Relaxed structures: P6/mmm AlB2(10-12) on P4/mcc TaTe4(100)

5 cells of AlB2(10-12) on 2 of TaTe4(100), with [4-2-2-3] along [001]; the film is strained by +1.1% and −2.7% in the plane and +0.7% along its normal. The learned potential PET-MAD placed the film on the substrate, for up to three pairs of terminations. DFT then relaxed up to 6 Å on each side of the interface, with the rest of the substrate held and the rest of the film rigid, and the same atoms of each slab alone.

The interface (40 Al, 80 B, 8 Ta and 32 Te atoms), relaxed in r2SCAN+rVV10:
160
Lattice="0 6.8657 0 -13.1033 0 0 0 0 38.4" pbc="T T F"
Te -7.179 0.004 7.288
Te -0.628 0.004 7.288
Te -12.477 3.436 7.291
Te -5.926 3.436 7.291
Te -11.018 0.003 8.401
Te -4.467 0.003 8.401
Te -8.64 3.438 8.397
Te -2.089 3.438 8.397
Ta -6.553 1.724 9.495
Ta -0.001 1.724 9.495
Ta -6.555 5.157 9.493
Ta -0.003 5.157 9.493
Te -8.705 0.005 10.369
Te -2.153 0.005 10.369
Te -10.952 3.44 10.366
Te -4.4 3.44 10.366
Te -12.079 0.003 11.594
Te -5.528 0.003 11.594
Te -7.579 3.436 11.596
Te -1.028 3.436 11.596
Te -7.518 0.057 13.767
Te -12.084 3.372 13.779
Te -5.691 3.501 13.824
Te -0.705 6.79 13.952
Te -4.175 0.059 14.803
Te -2.165 3.397 14.893
Te -8.236 3.491 15.406
Te -11.143 6.798 15.375
Ta -6.278 1.494 15.877
Ta -0.015 1.918 15.939
Ta -6.278 5.524 15.881
Ta -13.092 4.793 15.985
Te -4.418 3.536 16.801
Te -1.778 6.782 16.935
Te -8.447 0.086 17.175
Te -10.913 3.327 17.171
Te -5.209 0.194 18.164
Te -1.077 3.309 18.267
Te -11.961 6.616 19.152
Te -7.041 3.737 19.366
Al -12.026 2.474 19.509
Al -7.296 6.398 19.68
Al -4.508 1.021 20.779
Al -2.363 2.695 20.806
Al -10.123 0.03 20.924
Al -4.947 4.029 20.942
B -11.801 3.292 21.443
B -6.506 0.529 21.46
B -1.349 4.613 21.519
B -3.959 5.94 21.474
B -9.196 1.903 21.579
Al -12.481 5.407 21.642
B -8.187 0.508 21.668
B -10.849 1.897 21.832
B -0.377 3.273 21.797
B -2.987 4.619 21.81
B -5.596 6.015 21.838
Al -7.221 2.606 21.956
Al -1.981 6.664 22.001
Al -9.83 3.915 22.103
B -11.578 0.503 22.635
B -1.093 1.856 22.575
B -8.925 5.981 22.59
B -3.698 3.254 22.708
B -6.314 4.656 22.691
B -0.106 0.537 23.086
B -2.722 1.945 23.147
B -5.334 3.32 23.146
B -7.946 4.688 23.132
B -10.565 6.075 23.141
Al -12.211 2.637 23.52
Al -6.909 6.769 23.527
Al -1.701 4.012 23.63
Al -4.339 5.468 23.626
Al -9.6 1.272 23.662
B -3.363 0.641 24.09
B -5.997 2.005 24.069
B -8.596 3.413 24.124
B -11.218 4.775 24.092
B -0.743 6.135 24.098
B -5.006 0.682 24.546
B -7.629 2.057 24.538
B -10.245 3.439 24.537
B -12.855 4.801 24.535
B -2.377 6.181 24.561
Al -1.39 1.372 24.927
Al -4.012 2.714 24.919
Al -6.624 4.13 24.947
Al -11.886 6.864 24.929
Al -9.241 5.505 24.954
B -8.286 0.732 25.44
B -10.914 2.11 25.429
B -0.422 3.48 25.439
B -3.048 4.855 25.443
B -5.668 6.234 25.454
B -9.933 0.774 25.903
B -12.554 2.147 25.903
B -2.071 3.52 25.903
B -4.692 4.893 25.903
B -7.313 6.266 25.903
Al -3.69 0.119 26.368
Al -6.31 1.492 26.368
Al -8.931 2.865 26.368
Al -11.552 4.238 26.368
Al -1.069 5.611 26.368
B -0.097 0.841 26.814
B -2.718 2.214 26.814
B -5.339 3.587 26.814
B -7.959 4.96 26.814
B -10.58 6.333 26.814
B -1.73 0.884 27.304
B -4.351 2.258 27.304
B -6.972 3.631 27.304
B -9.592 5.004 27.304
B -12.213 6.377 27.304
Al -8.619 0.235 27.767
Al -11.24 1.609 27.767
Al -0.757 2.982 27.767
Al -3.378 4.355 27.767
Al -5.998 5.728 27.767
B -4.995 0.917 28.161
B -7.615 2.29 28.161
B -10.236 3.663 28.161
B -12.857 5.036 28.161
B -2.374 6.41 28.161
B -6.635 0.95 28.601
B -9.256 2.323 28.601
B -11.876 3.696 28.601
B -1.394 5.07 28.601
B -4.014 6.443 28.601
Al -0.404 0.417 29.149
Al -3.025 1.79 29.149
Al -5.646 3.164 29.149
Al -8.266 4.537 29.149
Al -10.887 5.91 29.149
B -9.901 1.059 29.59
B -12.522 2.432 29.59
B -2.039 3.805 29.59
B -4.66 5.178 29.59
B -7.281 6.551 29.59
B -11.52 1.147 30.104
B -1.038 2.52 30.104
B -3.658 3.893 30.104
B -6.279 5.266 30.104
B -8.9 6.64 30.104
Al -5.354 0.51 30.562
Al -7.974 1.883 30.562
Al -10.595 3.256 30.562
Al -0.112 4.629 30.562
Al -2.733 6.002 30.562
B -1.734 1.149 30.973
B -4.355 2.522 30.973
B -6.976 3.895 30.973
B -9.596 5.268 30.973
B -12.217 6.641 30.973
B -3.398 1.155 31.234
B -6.019 2.528 31.234
B -8.639 3.901 31.234
B -11.26 5.274 31.234
B -0.777 6.647 31.234

The strained slab of P6/mmm AlB2(10-12) alone (40 Al and 80 B atoms), relaxed in r2SCAN+rVV10:
120
Lattice="0 6.8657 0 -13.1033 0 0 0 0 24" pbc="T T F"
Al -4.651 0.858 6.621
Al -7.272 2.23 6.619
Al -9.893 3.603 6.621
Al -12.513 4.976 6.616
Al -2.031 6.35 6.619
Al -12.939 1.006 7.004
Al -2.444 2.376 6.999
Al -5.069 3.75 7.002
Al -7.687 5.121 7.002
Al -10.303 6.487 7.004
B -6.627 0.254 7.098
B -9.249 1.625 7.096
B -11.869 2.999 7.096
B -1.386 4.375 7.099
B -4.006 5.746 7.097
B -8.192 0.449 7.673
B -10.816 1.817 7.668
B -0.33 3.197 7.673
B -2.952 4.567 7.673
B -5.571 5.942 7.674
B -11.445 0.617 8.756
B -0.96 1.994 8.761
B -3.582 3.364 8.758
B -6.202 4.739 8.76
B -8.822 6.112 8.76
B 0.001 0.638 9.178
B -2.62 2.011 9.177
B -5.241 3.384 9.177
B -7.861 4.758 9.178
B -10.482 6.131 9.178
Al -6.804 0.061 9.487
Al -9.425 1.433 9.486
Al -12.045 2.807 9.486
Al -1.563 4.181 9.487
Al -4.183 5.554 9.486
B -3.281 0.684 10.072
B -5.902 2.057 10.073
B -8.523 3.43 10.072
B -11.143 4.804 10.073
B -0.661 6.177 10.073
B -4.92 0.719 10.521
B -7.541 2.092 10.521
B -10.162 3.465 10.52
B -12.783 4.838 10.521
B -2.3 6.211 10.521
Al -11.788 0.026 10.908
Al -1.305 1.4 10.908
Al -3.926 2.772 10.908
Al -6.546 4.146 10.908
Al -9.167 5.519 10.908
B -8.21 0.775 11.447
B -10.83 2.147 11.446
B -0.348 3.521 11.447
B -2.969 4.894 11.446
B -5.589 6.267 11.447
B -9.861 0.801 11.879
B -12.481 2.174 11.879
B -1.998 3.547 11.879
B -4.619 4.92 11.879
B -7.24 6.293 11.879
Al -3.617 0.146 12.343
Al -6.238 1.519 12.343
Al -8.858 2.892 12.343
Al -11.479 4.265 12.343
Al -0.996 5.638 12.343
B -0.025 0.868 12.79
B -2.645 2.241 12.79
B -5.266 3.614 12.79
B -7.886 4.987 12.79
B -10.507 6.36 12.79
B -1.658 0.911 13.279
B -4.278 2.284 13.279
B -6.899 3.658 13.279
B -9.52 5.031 13.279
B -12.14 6.404 13.279
Al -8.546 0.262 13.743
Al -11.167 1.635 13.743
Al -0.684 3.008 13.743
Al -3.305 4.382 13.743
Al -5.926 5.755 13.743
B -4.922 0.944 14.137
B -7.542 2.317 14.137
B -10.163 3.69 14.137
B -12.784 5.063 14.137
B -2.301 6.436 14.137
B -6.562 0.977 14.576
B -9.183 2.35 14.576
B -11.804 3.723 14.576
B -1.321 5.096 14.576
B -3.942 6.47 14.576
Al -0.332 0.444 15.125
Al -2.952 1.817 15.125
Al -5.573 3.19 15.125
Al -8.194 4.564 15.125
Al -10.814 5.937 15.125
B -9.828 1.086 15.565
B -12.449 2.459 15.565
B -1.966 3.832 15.565
B -4.587 5.205 15.565
B -7.208 6.578 15.565
B -11.447 1.174 16.08
B -0.965 2.547 16.08
B -3.586 3.92 16.08
B -6.206 5.293 16.08
B -8.827 6.667 16.08
Al -5.281 0.537 16.538
Al -7.902 1.91 16.538
Al -10.522 3.283 16.538
Al -0.04 4.656 16.538
Al -2.66 6.029 16.538
B -1.661 1.175 16.949
B -4.282 2.549 16.949
B -6.903 3.922 16.949
B -9.523 5.295 16.949
B -12.144 6.668 16.949
B -3.325 1.182 17.21
B -5.946 2.555 17.21
B -8.566 3.928 17.21
B -11.187 5.301 17.21
B -0.705 6.674 17.21

The interface (40 Al, 80 B, 8 Ta and 32 Te atoms), relaxed in r2SCAN+rVV10:
160
Lattice="0 6.8657 0 -13.1033 0 0 0 0 38.4" pbc="T T F"
Te -7.179 0.004 7.577
Te -0.628 0.004 7.577
Te -12.477 3.436 7.579
Te -5.926 3.436 7.579
Te -11.018 0.003 8.69
Te -4.467 0.003 8.69
Te -8.64 3.438 8.686
Te -2.089 3.438 8.686
Ta -6.553 1.724 9.783
Ta -0.001 1.724 9.783
Ta -6.555 5.157 9.781
Ta -0.003 5.157 9.781
Te -8.705 0.005 10.658
Te -2.153 0.005 10.658
Te -10.952 3.44 10.654
Te -4.4 3.44 10.654
Te -12.079 0.003 11.882
Te -5.528 0.003 11.882
Te -7.579 3.436 11.885
Te -1.028 3.436 11.885
Te -0.948 0.012 14.07
Te -12.235 3.388 14.123
Te -5.622 3.394 14.167
Te -7.404 6.824 14.168
Te -10.976 0.034 15.196
Te -8.591 3.369 15.333
Te -4.383 6.789 15.442
Te -2.084 3.396 15.506
Ta -13.096 5.231 16.141
Ta -0.022 1.626 16.31
Ta -6.505 1.658 16.306
Ta -6.544 5.098 16.329
Te -11.132 3.439 17.146
Te -8.714 6.851 17.126
Te -2.074 6.72 17.304
Te -4.468 3.379 17.356
Te -12.031 6.774 18.294
Te -7.602 3.462 18.449
Te -5.89 6.824 18.553
Te -0.933 2.955 19.054
B -1.849 1.3 20.465
B -12.235 0.062 20.566
B -4.41 2.81 20.609
B -6.998 4.147 20.583
B -9.602 5.58 20.666
Al -7.541 6.318 20.734
B -0.815 0.082 20.939
B -3.463 1.456 20.892
B -6.045 2.786 20.987
B -8.682 4.226 20.995
Al -5.004 4.887 21.047
B -11.256 5.559 21.013
Al -10.212 0.726 21.197
Al -12.743 2.115 21.202
Al -2.522 3.624 21.219
B -4.146 0.07 21.824
B -6.767 1.426 21.84
B -9.37 2.838 21.857
B -11.974 4.213 21.87
B -1.504 5.601 21.861
B -5.798 0.086 22.31
B -8.397 1.493 22.331
B -0.529 4.243 22.32
B -3.154 5.619 22.303
B -11.002 2.886 22.36
Al -2.143 0.817 22.631
Al -4.778 2.102 22.686
Al -7.382 3.526 22.668
Al -9.993 4.907 22.737
Al -12.641 6.268 22.669
B -1.207 2.941 23.247
B -9.066 0.204 23.3
B -11.684 1.574 23.295
B -3.822 4.315 23.264
B -6.457 5.664 23.273
B -10.719 0.225 23.724
B -0.233 1.594 23.704
B -2.846 2.968 23.711
B -5.474 4.327 23.703
B -8.094 5.712 23.737
Al -7.078 0.888 24.075
Al -9.684 2.29 24.104
Al -12.322 3.67 24.107
Al -1.839 5.045 24.102
Al -4.46 6.401 24.073
B -0.889 0.275 24.618
B -3.509 1.642 24.613
B -6.13 3.01 24.62
B -8.75 4.395 24.646
B -11.374 5.769 24.635
B -2.532 0.308 25.075
B -5.155 1.675 25.072
B -7.77 3.054 25.085
B -10.394 4.433 25.096
B -13.016 5.806 25.082
Al -12.043 1.036 25.538
Al -1.561 2.409 25.538
Al -4.181 3.782 25.538
Al -6.802 5.155 25.538
Al -9.423 6.528 25.538
B -5.8 0.378 25.999
B -8.42 1.751 25.999
B -11.041 3.124 25.999
B -0.558 4.497 25.999
B -3.179 5.87 25.999
B -7.441 0.416 26.464
B -10.062 1.789 26.464
B -12.682 3.162 26.464
B -2.2 4.535 26.464
B -4.82 5.908 26.464
Al -3.846 1.151 26.934
Al -6.466 2.524 26.934
Al -9.087 3.897 26.934
Al -11.708 5.27 26.934
Al -1.225 6.643 26.934
B -10.716 0.46 27.341
B -0.233 1.833 27.341
B -2.854 3.207 27.341
B -5.474 4.58 27.341
B -8.095 5.953 27.341
B -12.346 0.505 27.813
B -1.864 1.878 27.813
B -4.484 3.251 27.813
B -7.105 4.624 27.813
B -9.726 5.997 27.813
Al -8.77 1.232 28.293
Al -11.391 2.605 28.293
Al -0.908 3.978 28.293
Al -3.529 5.351 28.293
Al -6.149 6.724 28.293
B -2.506 0.595 28.762
B -5.127 1.968 28.762
B -7.747 3.341 28.762
B -10.368 4.714 28.762
B -12.989 6.087 28.762
B -4.141 0.654 29.243
B -6.761 2.027 29.243
B -9.382 3.4 29.243
B -12.003 4.773 29.243
B -1.52 6.146 29.243
Al -11.15 0.039 29.977
Al -0.668 1.413 29.977
Al -3.288 2.786 29.977
Al -5.909 4.159 29.977
Al -8.53 5.532 29.977
B -7.479 0.678 30.126
B -10.1 2.051 30.126
B -12.72 3.424 30.126
B -2.238 4.797 30.126
B -4.859 6.17 30.126
B -9.137 0.711 30.434
B -11.758 2.084 30.434
B -1.275 3.457 30.434
B -3.896 4.83 30.434
B -6.517 6.204 30.434
Al -5.462 1.363 31.074
Al -8.083 2.736 31.074
Al -10.704 4.109 31.074
Al -0.221 5.483 31.074
Al -2.842 6.856 31.074

The strained slab of P6/mmm AlB2(10-12) alone (40 Al and 80 B atoms), relaxed in r2SCAN+rVV10:
120
Lattice="0 6.8657 0 -13.1033 0 0 0 0 24" pbc="T T F"
B -12.152 0.089 6.767
B -1.669 1.461 6.768
B -4.29 2.836 6.767
B -6.91 4.208 6.768
B -9.531 5.58 6.768
B -0.717 0.099 7.085
B -3.338 1.473 7.085
B -5.958 2.845 7.085
B -8.578 4.218 7.085
B -11.2 5.592 7.084
Al -10.141 0.754 7.165
Al -12.762 2.127 7.165
Al -2.279 3.5 7.165
Al -4.9 4.873 7.165
Al -7.52 6.246 7.165
B -4.059 0.075 7.956
B -6.68 1.449 7.955
B -9.301 2.822 7.956
B -11.921 4.195 7.955
B -1.438 5.568 7.955
B -5.703 0.117 8.447
B -8.323 1.49 8.447
B -10.945 2.863 8.447
B -0.461 4.236 8.447
B -3.082 5.609 8.447
Al -2.075 0.769 8.806
Al -4.696 2.143 8.806
Al -7.316 3.516 8.806
Al -9.937 4.889 8.806
Al -12.557 6.262 8.806
B -8.996 0.189 9.397
B -11.616 1.561 9.397
B -1.134 2.935 9.397
B -3.754 4.308 9.397
B -6.374 5.681 9.396
B -10.637 0.223 9.871
B -0.153 1.597 9.87
B -2.775 2.97 9.87
B -5.395 4.343 9.87
B -8.016 5.716 9.87
Al -7 0.909 10.199
Al -9.62 2.283 10.199
Al -12.241 3.656 10.199
Al -1.758 5.029 10.199
Al -4.379 6.402 10.199
B -0.81 0.268 10.75
B -3.431 1.64 10.75
B -6.052 3.013 10.751
B -8.672 4.387 10.75
B -11.293 5.759 10.751
B -2.454 0.297 11.211
B -5.075 1.671 11.211
B -7.696 3.044 11.211
B -10.316 4.417 11.211
B -12.937 5.79 11.211
Al -11.968 1.026 11.669
Al -1.485 2.4 11.669
Al -4.106 3.773 11.669
Al -6.726 5.146 11.669
Al -9.347 6.519 11.669
B -5.724 0.368 12.13
B -8.345 1.742 12.13
B -10.966 3.115 12.13
B -0.483 4.488 12.13
B -3.103 5.861 12.13
B -7.365 0.406 12.595
B -9.986 1.78 12.595
B -12.607 3.153 12.595
B -2.124 4.526 12.595
B -4.745 5.899 12.595
Al -3.77 1.142 13.066
Al -6.391 2.515 13.066
Al -9.011 3.888 13.066
Al -11.632 5.261 13.066
Al -1.149 6.634 13.066
B -10.64 0.451 13.472
B -0.158 1.824 13.472
B -2.778 3.197 13.472
B -5.399 4.571 13.472
B -8.02 5.944 13.472
B -12.271 0.495 13.944
B -1.788 1.868 13.944
B -4.409 3.241 13.944
B -7.03 4.615 13.944
B -9.65 5.988 13.944
Al -8.695 1.222 14.424
Al -11.315 2.595 14.424
Al -0.833 3.969 14.424
Al -3.453 5.342 14.424
Al -6.074 6.715 14.424
B -2.431 0.585 14.893
B -5.051 1.959 14.893
B -7.672 3.332 14.893
B -10.293 4.705 14.893
B -12.913 6.078 14.893
B -4.065 0.644 15.374
B -6.686 2.017 15.374
B -9.307 3.391 15.374
B -11.927 4.764 15.374
B -1.445 6.137 15.374
Al -11.075 0.03 16.108
Al -0.592 1.403 16.108
Al -3.213 2.776 16.108
Al -5.834 4.15 16.108
Al -8.454 5.523 16.108
B -7.404 0.668 16.257
B -10.024 2.042 16.257
B -12.645 3.415 16.257
B -2.162 4.788 16.257
B -4.783 6.161 16.257
B -9.062 0.702 16.565
B -11.683 2.075 16.565
B -1.2 3.448 16.565
B -3.821 4.821 16.565
B -6.441 6.194 16.565
Al -5.387 1.354 17.205
Al -8.008 2.727 17.205
Al -10.628 4.1 17.205
Al -0.145 5.473 17.205
Al -2.766 6.846 17.205
